Relaxed point defects in Sr4Ti3O10 (I4/mmm)

Each is one defect in a periodic cell, named by the atoms that it adds and removes. Nearby atoms may have rearranged, and its site needn't be the most stable one. Unless it was free, the lattice is the bulk crystal's, which may come from another functional.

N in place of one O atom (NO49Sr20Ti15, atomic moments summing to 0.7 μB), loosely relaxed in r2SCAN:
85
Lattice="7.8094 3.9047 0 3.9047 -7.8094 0 1.9524 1.9524 -14.0727" pbc="T T T"
Sr 3.907 -0.001 -12.153
Sr 7.815 0.003 -12.158
Sr 7.808 3.901 -12.159
O 5.859 -5.791 -12.136
Sr 7.85 -3.903 -12.132
O 5.858 -2.019 -12.135
O 9.763 -1.953 -12.109
Sr 11.679 -0.003 -12.133
O 9.756 1.927 -12.113
O 5.865 1.976 -12.113
O 9.77 -3.906 -10.151
O 3.908 -1.955 -10.17
O 7.811 -1.956 -10.164
O 11.718 -1.948 -10.164
O 5.862 -0.009 -10.204
O 9.762 0.001 -10.153
O 3.907 1.955 -10.17
O 7.812 1.952 -10.158
O 9.763 3.914 -10.204
Ti 5.861 -5.85 -10.125
O 5.86 -3.905 -10.132
Ti 5.86 -1.958 -10.122
Ti 9.764 -1.952 -10.13
Ti 5.861 1.95 -10.138
Ti 9.763 1.956 -10.138
Sr 3.895 -3.9 -8.375
Sr 7.825 -3.906 -8.375
Sr 3.906 -0.005 -8.381
Sr 7.808 0.005 -8.378
Sr 7.817 3.901 -8.38
O 5.861 -5.873 -8.183
O 9.766 -1.95 -8.175
O 5.858 -1.935 -8.182
O 5.853 1.928 -8.184
O 9.768 1.974 -8.184
O 3.899 -3.892 -5.894
O 7.804 -3.91 -5.902
O 3.896 -0.026 -5.894
O 7.815 0.019 -5.893
O 7.808 3.885 -5.896
Sr 5.869 -5.865 -5.703
Sr 5.851 -1.952 -5.697
Sr 9.746 -1.953 -5.701
Sr 5.858 1.945 -5.699
Sr 9.76 1.954 -5.695
Ti 3.902 -3.914 -3.953
Ti 7.807 3.907 -3.956
O 3.901 -5.86 -3.945
O 5.852 -3.913 -3.914
Ti 7.808 -3.908 -3.946
O 9.76 -3.904 -3.913
O 3.903 -1.965 -3.875
O 7.801 -1.955 -3.924
O 1.948 -0.001 -3.906
Ti 3.905 -0.006 -3.938
O 5.854 -0.003 -3.92
Ti 7.807 0 -3.938
O 9.759 -0.005 -3.905
O 3.904 1.948 -3.923
O 7.804 1.959 -3.874
O 7.807 -3.908 -1.967
O 3.911 0.02 -1.964
O 7.8 -0.025 -1.963
Sr 5.894 -5.858 -1.944
O 3.904 -3.973 -1.94
Sr 1.953 -1.955 -1.924
Sr 5.86 -1.951 -1.918
Sr 9.724 -1.956 -1.945
Sr 5.854 1.947 -1.919
O 7.806 3.967 -1.941
N 3.904 -5.859 -0.002
O 7.749 -5.858 -0.003
O 9.742 -3.98 -0.001
Ti 3.909 -3.885 -0.001
Ti 7.811 -3.907 -0.002
O 1.943 -3.828 -0.003
O 5.876 -3.832 -0.001
O 7.868 -1.955 -0.003
O 3.928 -1.921 -0.001
O 1.961 -0.08 -0.003
Ti 3.901 -0.01 -0.001
O 5.857 -0.002 -0.002
Ti 7.817 0.007 -0.002
O 7.782 1.918 -0.001
Ti 7.809 3.881 -0.003

N in place of one O atom (NO49Sr20Ti15, charge +2, atomic moments summing to 0.7 μB), loosely relaxed in r2SCAN:
85
Lattice="7.8094 3.9047 0 3.9047 -7.8094 0 1.9524 1.9524 -14.0727" pbc="T T T"
O 7.809 -2.011 -14.066
Ti 5.869 -1.893 -14.052
O 11.724 1.9 -14.007
O 5.839 3.88 -14.039
N 5.868 -4.033 -13.881
O 9.78 3.867 -13.826
O 5.865 -4.759 -12.723
O 5.888 -1.945 -12.077
O 9.773 -1.908 -12.115
Sr 3.973 -0.054 -12.124
Sr 7.798 0 -12.132
Sr 11.523 0.08 -12.052
O 5.874 1.928 -12.124
O 9.69 1.851 -12.086
Sr 7.758 3.828 -12.14
Sr 7.998 -3.796 -12.044
O 11.777 -1.917 -10.257
O 3.845 1.976 -10.282
O 9.752 3.969 -10.326
O 9.783 -3.896 -10.178
O 3.897 -1.937 -10.179
O 5.854 0.008 -10.154
Ti 5.865 -1.972 -10.123
O 7.835 -1.945 -10.129
Ti 9.789 -1.93 -10.113
O 9.762 0.011 -10.094
Ti 5.84 1.932 -10.13
O 7.785 1.964 -10.123
Ti 9.739 1.993 -10.148
O 5.867 -3.913 -10.038
Ti 5.864 -5.834 -9.925
Sr 3.945 -0.052 -8.353
Sr 7.794 -0.005 -8.375
Sr 7.777 3.878 -8.377
Sr 7.874 -3.854 -8.349
Sr 3.865 -3.834 -8.35
O 9.845 -1.972 -8.183
O 5.848 -1.911 -8.163
O 5.767 1.965 -8.197
O 9.772 2.043 -8.198
O 5.875 -5.955 -8.125
O 3.903 -3.908 -5.868
O 7.783 -3.903 -5.878
O 3.928 -0.073 -5.87
O 7.818 -0.056 -5.889
O 7.794 3.871 -5.926
Sr 5.876 -5.875 -5.662
Sr 5.859 -1.983 -5.684
Sr 9.751 -1.965 -5.703
Sr 5.822 1.914 -5.713
Sr 9.776 1.927 -5.713
Ti 7.808 -0.012 -3.97
O 7.802 1.922 -3.969
Ti 7.803 3.864 -4.039
O 3.906 -5.903 -3.933
Ti 3.909 -3.952 -3.949
O 5.85 -3.942 -3.871
Ti 7.812 -3.919 -3.946
O 9.759 -3.935 -3.925
O 1.948 -0.042 -3.933
Ti 3.899 -0.042 -3.941
O 5.863 -0.033 -3.886
O 9.765 -0.034 -3.89
O 3.904 1.921 -3.918
O 3.902 -2.002 -3.822
O 7.811 -1.97 -3.849
Sr 5.894 -5.871 -1.967
Sr 2 -2.022 -1.984
Sr 9.725 -1.97 -1.975
Sr 5.794 1.878 -1.993
O 7.807 3.799 -2.011
O 3.883 -4.077 -1.885
O 7.817 -3.962 -1.948
Sr 5.866 -1.972 -1.942
O 3.89 0.004 -1.95
O 7.837 0.076 -1.917
Ti 7.808 3.719 -0.197
O 9.781 -3.984 -0.019
Ti 7.829 -3.923 -0.017
O 3.926 -1.97 -0.014
O 7.809 -1.979 -0.046
O 1.937 -0.084 -0.022
Ti 3.88 0.009 -0.007
O 5.857 -0.012 -0.026
Ti 7.794 -0.047 -0.017

V in place of one Ti atom (O50Sr20Ti14V, charge -1, atomic moments summing to 1.8 μB), loosely relaxed in r2SCAN:
85
Lattice="7.8094 3.9047 0 3.9047 -7.8094 0 1.9524 1.9524 -14.0727" pbc="T T T"
Ti 5.856 -5.858 -14.052
Ti 5.855 -1.956 -14.058
Ti 9.758 -1.951 -14.063
Ti 5.86 1.951 -14.064
Ti 9.763 1.954 -14.058
O 5.859 -5.857 -12.137
Sr 7.805 -3.905 -12.115
O 9.762 -1.956 -12.13
O 5.864 -1.932 -12.135
Sr 3.904 0.001 -12.112
Sr 7.81 0.001 -12.117
Sr 11.719 0.001 -12.112
O 9.758 1.935 -12.134
O 5.857 1.957 -12.13
Sr 7.814 3.908 -12.116
O 5.867 -3.852 -10.161
O 9.765 -3.902 -10.172
O 3.908 -1.95 -10.171
O 7.821 -1.938 -10.164
O 11.71 -1.945 -10.183
O 5.861 0.009 -10.169
O 9.764 -0.004 -10.171
O 3.916 1.95 -10.181
O 7.805 1.943 -10.165
O 9.758 3.858 -10.161
V 5.86 -5.853 -10.144
Ti 5.861 -1.971 -10.117
Ti 9.779 -1.945 -10.118
Ti 5.847 1.951 -10.118
Ti 9.765 1.977 -10.118
Sr 3.921 -3.909 -8.388
Sr 7.798 -3.922 -8.391
Sr 3.891 0.007 -8.39
Sr 7.812 0.002 -8.387
Sr 7.824 3.925 -8.39
O 5.859 -5.854 -8.156
O 5.864 -1.929 -8.162
O 9.784 -1.95 -8.172
O 9.758 1.933 -8.162
O 5.839 1.954 -8.172
O 3.912 -3.907 -5.896
O 7.803 -3.905 -5.899
O 3.899 0.006 -5.897
O 7.807 -0.002 -5.896
O 7.814 3.902 -5.897
Sr 5.855 -5.857 -5.698
Sr 9.762 -1.955 -5.703
Sr 5.851 -1.944 -5.7
Sr 9.765 1.942 -5.7
Sr 5.857 1.954 -5.703
O 3.899 -5.858 -3.912
Ti 3.902 -3.908 -3.936
O 5.855 -3.903 -3.907
Ti 7.805 -3.908 -3.941
O 9.759 -3.906 -3.917
O 3.901 -1.951 -3.914
O 7.806 -1.956 -3.916
O 1.949 -0.004 -3.911
Ti 3.901 -0.002 -3.942
O 5.854 0.001 -3.911
Ti 7.807 -0.003 -3.934
O 9.759 -0.004 -3.915
O 3.904 1.952 -3.913
O 7.807 1.95 -3.915
Ti 7.807 3.903 -3.934
O 3.9 -3.898 -1.967
O 7.816 -3.909 -1.964
O 3.899 0.004 -1.964
O 7.811 -0.007 -1.967
O 7.806 3.904 -1.965
Sr 5.856 -5.859 -1.922
Sr 1.952 -1.952 -1.919
Sr 5.856 -1.952 -1.921
Sr 9.76 -1.955 -1.919
Sr 5.856 1.954 -1.92
O 3.905 -5.85 -0.014
O 5.856 -3.902 -0.017
O 9.764 -3.907 -0.001
O 7.811 -1.959 -0.016
O 3.903 -1.946 -0.018
O 1.95 0.001 -0.004
O 5.858 -0.003 -0.015
O 9.762 0 -0.01
O 7.81 1.945 -0.014
O 3.904 1.952 -0.013

V in place of one Ti atom (O50Sr20Ti14V, charge -3, atomic moments summing to 3.6 μB), loosely relaxed in r2SCAN:
85
Lattice="7.8094 3.9047 0 3.9047 -7.8094 0 1.9524 1.9524 -14.0727" pbc="T T T"
Ti 5.859 -1.959 -14.067
Ti 9.768 -1.949 -14.067
Ti 5.849 1.951 -14.068
Ti 9.757 1.959 -14.068
Ti 5.856 -5.858 -14.039
O 5.859 -5.856 -12.14
Sr 7.803 -3.909 -12.106
O 9.741 -1.957 -12.126
O 5.857 -1.935 -12.126
Sr 3.9 0.007 -12.104
Sr 7.811 0.002 -12.111
Sr 11.722 -0.003 -12.104
O 9.766 1.937 -12.127
O 5.88 1.957 -12.127
Sr 7.819 3.913 -12.106
V 5.857 -5.857 -10.158
O 5.861 -3.879 -10.17
O 9.764 -3.904 -10.165
O 3.906 -1.95 -10.17
O 7.808 -1.945 -10.164
O 11.682 -1.946 -10.172
O 5.867 0.001 -10.162
O 9.758 0.001 -10.162
O 7.812 1.949 -10.166
O 3.938 1.95 -10.171
O 9.763 3.881 -10.171
Ti 5.863 -1.976 -10.117
Ti 9.789 -1.949 -10.116
Ti 5.831 1.952 -10.117
Ti 9.759 1.98 -10.119
Sr 3.943 -3.937 -8.393
Sr 7.778 -3.945 -8.392
Sr 3.872 0.04 -8.393
Sr 7.814 0.002 -8.388
Sr 7.847 3.948 -8.39
O 5.854 -1.942 -8.15
O 9.768 1.945 -8.152
O 5.859 -5.856 -8.103
O 9.743 -1.956 -8.148
O 5.881 1.958 -8.149
O 3.903 -3.897 -5.918
O 7.806 -3.901 -5.917
O 3.911 -0.003 -5.918
O 7.81 -0.002 -5.921
O 7.804 3.899 -5.917
Sr 5.854 -5.861 -5.695
Sr 5.853 -1.952 -5.689
Sr 9.763 -1.958 -5.69
Sr 5.86 1.956 -5.69
Sr 9.76 1.953 -5.689
Ti 3.902 -3.906 -3.951
Ti 3.903 0 -3.95
O 3.9 -5.855 -3.911
O 5.852 -3.903 -3.909
Ti 7.806 -3.908 -3.949
O 9.757 -3.906 -3.913
O 3.902 -1.95 -3.911
O 7.807 -1.956 -3.913
O 1.954 -0.003 -3.911
O 5.859 -0.001 -3.913
Ti 7.808 -0.003 -3.949
O 9.76 -0.002 -3.916
O 7.808 1.948 -3.913
O 3.905 1.951 -3.911
Ti 7.809 3.904 -3.932
Sr 5.854 -5.858 -1.951
O 3.896 -3.896 -1.958
O 7.8 -3.908 -1.959
O 3.913 0.004 -1.959
O 7.816 -0.008 -1.96
O 7.807 3.904 -1.968
Sr 1.948 -1.954 -1.949
Sr 5.854 -1.954 -1.949
Sr 9.764 -1.953 -1.949
Sr 5.857 1.954 -1.949
O 3.902 -5.849 -0.011
O 1.952 -3.904 0
O 5.85 -3.907 -0.01
O 9.75 -3.907 -0.011
O 7.809 -1.958 -0.007
O 3.906 -1.946 -0.007
O 1.962 0.003 -0.013
O 5.865 0.003 -0.01
O 7.814 1.945 -0.012
O 3.905 1.952 -0.002

V in place of one Ti atom (O50Sr20Ti14V, charge -2, atomic moments summing to 2.7 μB), loosely relaxed in r2SCAN:
85
Lattice="7.8094 3.9047 0 3.9047 -7.8094 0 1.9524 1.9524 -14.0727" pbc="T T T"
Sr 7.8 -3.917 -12.182
Sr 3.895 0.006 -12.183
Sr 7.812 0 -12.173
Sr 11.727 -0.009 -12.184
Sr 7.824 3.914 -12.182
O 5.86 -5.859 -12.084
O 9.749 -1.959 -12.101
O 5.856 -1.94 -12.102
O 9.769 1.937 -12.104
O 5.875 1.956 -12.102
Ti 5.857 -5.859 -10.176
O 5.859 -3.898 -10.154
O 9.765 -3.906 -10.16
O 3.908 -1.953 -10.16
O 7.805 -1.955 -10.156
O 11.706 -1.955 -10.157
O 5.861 0.004 -10.156
O 9.766 -0.007 -10.156
O 3.917 1.953 -10.156
O 7.819 1.953 -10.157
O 9.767 3.894 -10.155
Ti 5.859 -1.955 -10.141
Ti 9.765 -1.953 -10.14
Ti 5.859 1.951 -10.141
Ti 9.765 1.955 -10.142
Sr 3.918 -3.915 -8.378
Sr 7.801 -3.915 -8.377
Sr 3.899 0.01 -8.377
Sr 7.812 -0.002 -8.378
Sr 7.823 3.916 -8.371
O 5.862 -5.858 -8.157
O 9.756 -1.957 -8.167
O 5.853 -1.947 -8.166
O 9.77 1.941 -8.168
O 5.869 1.955 -8.167
O 3.898 -3.898 -5.908
O 7.799 -3.912 -5.909
O 3.913 0.001 -5.909
O 7.817 -0.009 -5.91
O 7.807 3.902 -5.918
Sr 5.845 -5.873 -5.704
Sr 5.857 -1.954 -5.698
Sr 9.769 -1.967 -5.698
Sr 5.868 1.959 -5.699
Sr 9.751 1.96 -5.698
O 3.901 -5.85 -3.921
Ti 3.904 -3.911 -3.934
O 5.85 -3.91 -3.92
Ti 7.81 -3.907 -3.935
O 9.752 -3.909 -3.92
O 7.808 -1.96 -3.919
O 3.903 -1.949 -3.92
O 1.963 -0.001 -3.918
Ti 3.903 -0.003 -3.936
O 5.863 -0.001 -3.92
Ti 7.809 -0.001 -3.935
O 9.761 -0.003 -3.916
O 3.904 1.95 -3.916
O 7.809 1.942 -3.921
Ti 7.812 3.903 -3.899
O 3.901 -3.893 -1.972
O 7.794 -3.912 -1.974
O 3.92 0.003 -1.974
O 7.813 -0.016 -1.973
O 7.809 3.903 -1.99
Sr 5.845 -5.87 -1.893
Sr 5.857 -1.956 -1.903
Sr 9.774 -1.963 -1.893
Sr 1.942 -1.947 -1.892
Sr 5.869 1.961 -1.894
O 3.909 -5.837 0
O 1.953 -3.907 -0.002
Ti 3.914 -3.939 -0.001
O 5.857 -3.899 0
Ti 7.841 -3.902 -0.002
O 9.733 -3.902 -0.001
O 3.914 -1.954 -0.001
O 7.803 -1.954 -0.002
V 0.002 -0.002 0
O 1.984 -0.007 -0.001
Ti 3.876 -0.007 -0.001
O 5.86 -0.01 -0.002
Ti 7.803 0.031 -0.003
O 7.808 1.929 -0.002
O 3.906 1.95 -0.002

V in place of one Ti atom (O50Sr20Ti14V, atomic moments summing to 0.9 μB), loosely relaxed in r2SCAN:
85
Lattice="7.8094 3.9047 0 3.9047 -7.8094 0 1.9524 1.9524 -14.0727" pbc="T T T"
O 3.904 -1.952 -14.071
Ti 5.857 -1.952 -14.061
Ti 9.761 -1.953 -14.061
Ti 5.858 1.953 -14.062
Ti 9.762 1.951 -14.059
O 5.857 -3.913 -14.041
O 11.723 -1.951 -14.038
O 3.896 1.953 -14.042
O 9.761 3.913 -14.039
Sr 7.805 -3.908 -12.125
O 5.862 -1.945 -12.123
O 9.756 -1.947 -12.122
Sr 3.902 0.008 -12.121
Sr 7.812 0.001 -12.12
Sr 11.723 -0.005 -12.12
O 9.758 1.948 -12.122
O 5.864 1.95 -12.122
Sr 7.818 3.911 -12.125
O 5.859 -5.855 -12.02
V 5.86 -5.856 -10.152
O 5.867 -3.894 -10.159
O 9.764 -3.902 -10.166
O 3.907 -1.95 -10.167
O 7.817 -1.942 -10.161
O 11.707 -1.945 -10.159
O 5.866 -0.005 -10.16
O 9.76 0.009 -10.162
O 3.914 1.949 -10.16
O 7.805 1.948 -10.162
O 9.76 3.898 -10.159
Ti 5.863 -1.964 -10.122
Ti 9.778 -1.948 -10.123
Ti 5.846 1.951 -10.124
Ti 9.764 1.966 -10.122
Sr 3.917 -3.91 -8.392
Sr 7.807 -3.911 -8.388
Sr 3.897 0.009 -8.391
Sr 7.814 0.004 -8.375
Sr 7.822 3.912 -8.394
O 5.857 -5.852 -8.24
O 5.858 -1.95 -8.176
O 9.766 -1.953 -8.176
O 5.857 1.958 -8.177
O 9.766 1.956 -8.177
O 3.914 -3.918 -5.894
O 7.796 -3.911 -5.894
O 3.895 0.006 -5.894
O 7.804 0 -5.888
O 7.819 3.914 -5.902
Sr 5.865 -5.85 -5.708
Sr 5.855 -1.955 -5.696
Sr 9.751 -1.947 -5.702
Sr 5.846 1.946 -5.704
Sr 9.768 1.947 -5.704
Ti 7.809 3.906 -3.977
O 3.903 -5.863 -3.909
Ti 3.906 -3.91 -3.938
O 5.859 -3.907 -3.898
Ti 7.81 -3.905 -3.939
O 9.766 -3.905 -3.917
O 3.901 -1.956 -3.907
O 7.806 -1.951 -3.903
O 1.944 -0.002 -3.907
Ti 3.898 -0.001 -3.939
O 5.85 0.002 -3.902
Ti 7.806 0.002 -3.937
O 9.761 -0.002 -3.91
O 3.903 1.952 -3.905
O 7.807 1.959 -3.913
O 3.899 -3.921 -1.956
O 7.832 -3.907 -1.955
O 3.886 -0.002 -1.955
O 7.811 0.02 -1.954
Sr 5.864 -5.85 -1.927
Sr 1.958 -1.961 -1.923
Sr 5.857 -1.952 -1.918
Sr 9.753 -1.944 -1.924
Sr 5.85 1.944 -1.923
O 7.805 3.904 -1.93
O 5.86 -3.905 -0.01
O 3.904 -1.955 -0.005
O 7.81 -1.95 -0.007
O 5.853 0.001 -0.007
O 3.905 1.952 -0.001
Ti 7.811 3.905 -0.036

V in place of one Ti atom (O100Sr40Ti29V, charge +1), loosely relaxed in r2SCAN:
170
Lattice="11.7141 -3.9047 0 -3.9047 -11.7141 0 1.9524 1.9524 -14.0727" pbc="T T T"
Ti 1.962 -9.763 -14.071
Ti 9.763 -9.733 -14.071
O 9.768 -7.819 -14.071
Ti 9.76 -5.842 -14.071
O -1.952 -9.762 -12.191
Sr 3.9 -11.71 -12.134
Sr 7.808 -11.712 -12.14
O 1.93 -9.758 -12.125
O 5.849 -9.761 -12.121
O 9.758 -9.786 -12.127
Sr -0.004 -7.809 -12.141
Sr 3.903 -7.803 -12.137
Sr 7.8 -7.804 -12.135
O 5.854 -5.855 -12.12
O 9.76 -5.86 -12.122
O 1.949 -5.848 -12.122
Sr 0.001 -3.901 -12.133
Sr 3.906 -3.903 -12.138
Sr 7.805 -3.906 -12.136
Sr 11.718 -3.898 -12.144
O 9.783 -1.95 -12.128
O 1.95 -1.93 -12.126
O 5.86 -1.95 -12.123
Sr 3.895 0.009 -12.144
O 7.817 -13.666 -10.182
O 1.951 -11.711 -10.167
O 5.855 -11.713 -10.166
O 9.758 -11.722 -10.18
O -0.013 -9.76 -10.18
O 3.896 -9.758 -10.169
O 7.806 -9.759 -10.169
O 1.949 -7.806 -10.168
O 5.853 -7.808 -10.165
O 9.759 -7.813 -10.173
O -0.004 -5.853 -10.168
O 3.901 -5.854 -10.166
O 7.808 -5.856 -10.166
O 11.713 -5.855 -10.166
O 1.951 -3.896 -10.17
O 5.856 -3.901 -10.167
O 9.761 -3.903 -10.168
O 3.902 -1.948 -10.168
O 7.813 -1.95 -10.172
O 1.949 0.012 -10.18
Ti -1.954 -9.759 -10.098
Ti 1.948 -9.759 -10.129
Ti 5.854 -9.759 -10.13
Ti 9.759 -9.759 -10.129
Ti 1.952 -5.854 -10.131
Ti 5.854 -5.854 -10.127
Ti 9.758 -5.856 -10.132
Ti 1.951 -1.95 -10.131
Ti 5.854 -1.949 -10.133
Ti 9.761 -1.949 -10.131
Sr 3.9 -11.711 -8.376
Sr 7.798 -11.707 -8.375
Sr 0.006 -7.795 -8.377
Sr 3.904 -7.804 -8.372
Sr 7.804 -7.808 -8.374
Sr -0.003 -3.9 -8.375
Sr 3.909 -3.905 -8.375
Sr 7.807 -3.903 -8.376
Sr 11.707 -3.911 -8.382
Sr 3.909 -0.004 -8.376
O -1.958 -9.759 -8.186
O 1.93 -9.758 -8.184
O 5.852 -9.765 -8.182
O 9.756 -9.776 -8.185
O 5.856 -5.853 -8.18
O 9.762 -5.859 -8.182
O 1.945 -5.848 -8.182
O 9.776 -1.954 -8.185
O 1.952 -1.935 -8.184
O 5.859 -1.946 -8.182
O -0.019 -11.707 -5.888
O 3.899 -11.715 -5.889
O 7.806 -11.73 -5.887
O -0.008 -7.804 -5.89
O 3.903 -7.808 -5.89
O 7.812 -7.813 -5.888
O 0.001 -3.886 -5.887
O 3.906 -3.896 -5.889
O 7.828 -3.904 -5.886
O 11.714 -3.901 -5.89
Sr 5.845 -13.654 -5.698
Sr 1.95 -9.756 -5.696
Sr 5.85 -9.757 -5.697
Sr 9.759 -9.76 -5.696
Sr -1.947 -9.749 -5.693
Sr 1.953 -5.855 -5.697
Sr 5.851 -5.857 -5.699
Sr 9.75 -5.869 -5.697
Sr 1.961 -1.957 -5.696
Sr 5.856 -1.95 -5.696
Ti 11.712 -3.904 -3.987
O 7.808 -13.676 -3.89
Ti -0.004 -11.712 -3.941
O 1.943 -11.711 -3.902
Ti 3.901 -11.711 -3.94
O 5.855 -11.714 -3.904
Ti 7.807 -11.713 -3.941
O -0.004 -9.758 -3.905
O 3.901 -9.761 -3.905
O 7.806 -9.767 -3.9
O -1.956 -7.807 -3.905
Ti -0.001 -7.805 -3.939
O 1.949 -7.804 -3.906
Ti 3.903 -7.807 -3.944
O 5.856 -7.808 -3.905
Ti 7.806 -7.808 -3.94
O 9.761 -7.808 -3.904
O 3.905 -5.853 -3.906
O 7.808 -5.856 -3.904
O -0.003 -5.848 -3.901
Ti -0.002 -3.902 -3.942
O 1.951 -3.902 -3.904
Ti 3.903 -3.903 -3.94
O 5.862 -3.903 -3.9
Ti 7.808 -3.902 -3.942
O 9.772 -3.901 -3.891
O 7.806 -1.95 -3.904
O -0.002 -1.938 -3.892
O 3.902 -1.948 -3.906
O 1.939 0.004 -3.891
O 3.898 -11.712 -1.95
O -0.004 -7.802 -1.951
O 3.903 -7.807 -1.952
O 3.908 -3.901 -1.95
Sr 5.854 -13.662 -1.934
O -0.023 -11.711 -1.947
O 7.807 -11.738 -1.945
Sr -1.955 -9.758 -1.931
Sr 1.95 -9.755 -1.934
Sr 5.849 -9.757 -1.935
Sr 9.762 -9.758 -1.937
O 7.808 -7.814 -1.949
Sr 1.954 -5.856 -1.933
Sr 5.852 -5.859 -1.935
Sr 9.761 -5.853 -1.932
O -0.002 -3.88 -1.948
O 7.833 -3.904 -1.946
O 11.714 -3.905 -1.876
Sr 1.947 -1.946 -1.93
Sr 5.852 -1.948 -1.937
V 7.802 -15.607 -0.007
O 3.922 -13.669 -0.001
O 7.81 -13.732 0.001
O -2.011 -11.716 0
O 1.941 -11.721 -0.001
Ti 3.908 -11.71 0.001
O 5.863 -11.732 0.001
O -0.017 -9.766 0
O 3.913 -9.764 0.001
O -1.96 -7.829 0.001
Ti -0.002 -7.813 0.001
O 1.946 -7.814 0
Ti 3.902 -7.806 0.001
O 5.86 -7.799 0.001
O 9.763 -7.79 0
O 3.897 -5.851 0
O -0.013 -5.845 -0.002
O 7.825 -5.847 0
Ti -0.007 -3.912 0
O 1.944 -3.889 0
Ti 3.892 -3.902 0.001
O 5.866 -3.894 0
Ti 7.785 -3.897 -0.001
O 9.824 -3.903 0
O -0.002 -1.894 0.001
O 3.887 -1.946 0.001
